Relaxed structures from a DFT study of these cases, among others:
- the reaction Al(NMe2)* + F* + HNMe2(g) → Al(NMe2)2* + HF(g) at a top Al atom (originally bonded to 5 F) on α-AlF3(01-12) at its fivefold site
- the reaction Al(NMe2)2* + F* → Al vacancy + AlF(NMe2)2(g) at a top Al atom (originally bonded to 5 F) on α-AlF3(01-12) at its fivefold site
- the reaction Al* + 3 F* → Al vacancy + AlF3(g) at a top Al atom (originally bonded to 5 F) on α-AlF3(01-12) at its fivefold site
- the reaction Al* + 3 F* + 2 HNMe2(g) → Al vacancy + AlF(NMe2)2(g) + 2 HF(g) at a top Al atom (originally bonded to 5 F) on α-AlF3(01-12) at its fivefold site
- the vacancy left by removing a top Al atom (originally bonded to 5 F) and 3 F on α-AlF3(01-12) at its fivefold site
- the etch reaction AlF3(s) + 2 HNMe2(g) → AlF(NMe2)2(g) + 2 HF(g) of bulk AlF3 (R-3c)
- gaseous AlF(NMe2)2
- the reaction Al(NMe2)* + F* + Ga(NMe2)3(g) → Al(NMe2)2* + GaF(NMe2)2(g) at a top Al atom (originally bonded to 5 F) on α-AlF3(01-12) at its fivefold site

They can include metastable forms and reference structures, such as a clean host or a free molecule. Learned potentials proposed many of the starting structures, and made any amorphous part.

A slab (Al48C4F142H12N2), relaxed in r2SCAN+rVV10 with the first 56 atoms held:
208
Lattice="13.872 0 0 0.5614 13.8607 0 0 0 30" pbc="T T F"
F 6.68 0.451 6
F 13.616 0.451 6.001
F 3.353 3.916 6
F 10.285 3.914 6.001
F 6.958 7.379 6.001
F 13.898 7.383 6
F 3.633 10.847 6
F 10.57 10.849 6
F 1.965 0.369 7.363
F 8.901 0.369 7.363
F 3.991 1.794 7.396
F 10.927 1.794 7.397
F 5.574 3.834 7.363
F 12.509 3.834 7.362
F 0.663 5.26 7.395
F 7.6 5.259 7.396
F 2.246 7.3 7.363
F 9.181 7.299 7.362
F 4.272 8.725 7.396
F 11.207 8.725 7.395
F 5.854 10.765 7.363
F 12.791 10.765 7.363
F 0.944 12.19 7.396
F 7.88 12.19 7.396
Al 0.153 0.141 7.579
Al 7.089 0.141 7.579
Al 3.762 3.606 7.579
Al 10.697 3.606 7.58
Al 0.434 7.072 7.579
Al 7.37 7.071 7.579
Al 4.042 10.536 7.579
Al 10.978 10.537 7.579
Al 3.605 0.18 7.966
Al 10.541 0.18 7.967
Al 0.277 3.646 7.966
Al 7.214 3.645 7.967
Al 3.886 7.111 7.966
Al 10.822 7.111 7.965
Al 0.559 10.576 7.966
Al 7.494 10.576 7.966
F 6.93 1.913 8.076
F 13.866 1.913 8.076
F 2.002 3.298 8.083
F 8.938 3.297 8.086
F 3.603 5.378 8.076
F 10.539 5.378 8.075
F 5.611 6.763 8.085
F 12.546 6.763 8.082
F 7.211 8.843 8.075
F 14.147 8.843 8.077
F 2.283 10.227 8.084
F 9.219 10.228 8.083
F 3.883 12.308 8.076
F 10.819 12.308 8.077
F 5.891 13.693 8.084
F 12.827 13.693 8.084
F 0.814 6.801 9.416
F 7.734 6.819 9.444
F 4.423 10.268 9.417
F 11.363 10.261 9.416
F 1.105 13.734 9.425
F 8.037 13.722 9.416
F 4.093 3.37 9.507
F 11.062 3.352 9.451
F 3.304 0.597 9.624
F 10.194 0.621 9.59
F 6.856 4.074 9.6
F 13.897 4.082 9.615
F 3.583 7.51 9.622
F 10.508 7.564 9.608
F 7.177 11.008 9.611
F 14.111 11.009 9.612
F 7.624 2.006 10.841
F 9.049 4.068 10.782
F 11.239 5.509 10.842
F 11.489 12.407 10.839
F 5.476 0.595 10.894
F 12.403 0.578 10.853
F 0.68 2.01 10.925
F 5.739 7.529 10.911
F 12.676 7.554 10.867
F 0.948 8.95 10.868
F 7.878 8.954 10.887
F 2.407 11.002 10.861
F 9.353 10.995 10.877
F 4.562 12.406 10.872
F 4.264 5.466 10.986
Al 0.285 0.27 11.138
Al 7.224 0.28 11.124
F 2.127 4.046 11.083
Al 0.546 7.207 11.122
Al 4.159 10.671 11.13
Al 11.1 10.664 11.121
Al 10.786 3.778 11.249
Al 7.492 7.21 11.188
Al 10.677 0.29 11.266
Al 3.905 3.728 11.297
Al 0.378 3.751 11.345
Al 7.383 3.752 11.295
Al 10.959 7.194 11.337
Al 0.702 10.671 11.337
Al 7.628 10.677 11.333
Al 3.761 0.267 11.361
Al 4.021 7.21 11.359
F 10.43 1.998 11.624
F 5.656 3.394 11.649
F 12.535 3.395 11.561
F 7.107 5.499 11.618
F 14.021 5.517 11.62
F 2.256 6.899 11.607
F 9.215 6.895 11.61
F 3.759 8.983 11.593
F 10.723 8.98 11.63
F 5.874 10.362 11.614
F 12.819 10.36 11.61
F 7.389 12.447 11.607
F 14.325 12.432 11.623
F 2.558 13.804 11.626
F 9.503 13.793 11.609
F 3.511 2.006 11.661
F 13.803 0.703 12.895
F 6.99 0.78 12.878
F 10.482 4.211 12.86
F 7.227 7.694 12.93
F 14.108 7.673 12.861
F 3.826 11.141 12.866
F 10.818 11.156 12.881
F 7.884 3.429 13.006
F 8.034 10.42 13.044
F 11.646 13.767 12.991
F 0.582 3.483 13.131
F 3.704 4.095 13.072
F 4.398 6.999 13.065
F 11.37 6.972 13.069
F 1.1 10.379 13.062
F 4.754 13.808 13.071
F 7.918 5.638 14.196
F 2.146 0.625 14.34
F 12.959 11.049 14.343
F 8.14 12.567 14.283
F 4.308 2.084 14.373
F 2.378 7.617 14.396
F 9.392 7.732 14.351
F 4.554 9.105 14.411
F 6.001 11.082 14.386
F 1.271 12.504 14.419
Al 0.428 0.375 14.516
Al 7.336 0.431 14.525
F 5.892 4.173 14.481
F 0.976 5.591 14.48
Al 0.66 7.329 14.49
Al 4.257 10.822 14.507
Al 11.231 10.81 14.515
Al 7.632 7.38 14.642
F 11.519 9.087 14.613
Al 10.939 0.291 14.682
Al 7.608 3.945 14.691
F 9.119 0.492 14.763
F 11.182 1.915 14.846
Al 7.754 10.845 14.839
Al 3.912 0.413 14.898
Al 0.63 3.794 14.867
Al 4.108 3.826 14.888
Al 4.159 7.335 14.889
Al 11.082 7.277 14.859
Al 0.847 10.76 14.887
F 7.327 2.127 15.043
F 5.941 7.035 15.049
F 12.884 6.972 15.025
F 9.586 10.586 15.042
F 3.81 5.594 15.06
F 0.483 8.969 15.128
F 7.439 9.094 15.104
F 2.631 10.479 15.115
F 4.145 12.457 15.121
F 13.23 13.829 15.138
F 5.745 0.14 15.165
F 0.28 1.997 15.163
F 2.297 3.535 15.18
F 10.502 5.577 15.238
F 11.176 12.47 15.24
F 13.325 4.243 15.934
H 10.226 3.081 16.276
F 8.12 6.914 16.327
N 8.434 4.213 16.403
F 7.565 11.336 16.428
F 3.518 0.722 16.482
F 4.492 3.557 16.492
F 3.86 7.788 16.47
F 0.462 11.171 16.46
Al 9.509 5.874 16.763
N 10.762 7.431 16.763
H 9.337 9.01 16.826
H 8.825 2.156 16.858
C 9.329 3.124 16.888
H 6.553 5.04 17.042
H 6.708 3.308 17.322
C 7.25 4.255 17.334
H 12.34 6.077 17.256
C 10.227 8.67 17.348
H 10.981 9.47 17.328
H 12.732 7.792 17.501
C 11.941 7.039 17.581
H 9.601 3.323 17.926
H 7.599 4.454 18.348
F 9.659 5.564 18.397
H 9.962 8.509 18.397
H 11.648 6.953 18.628
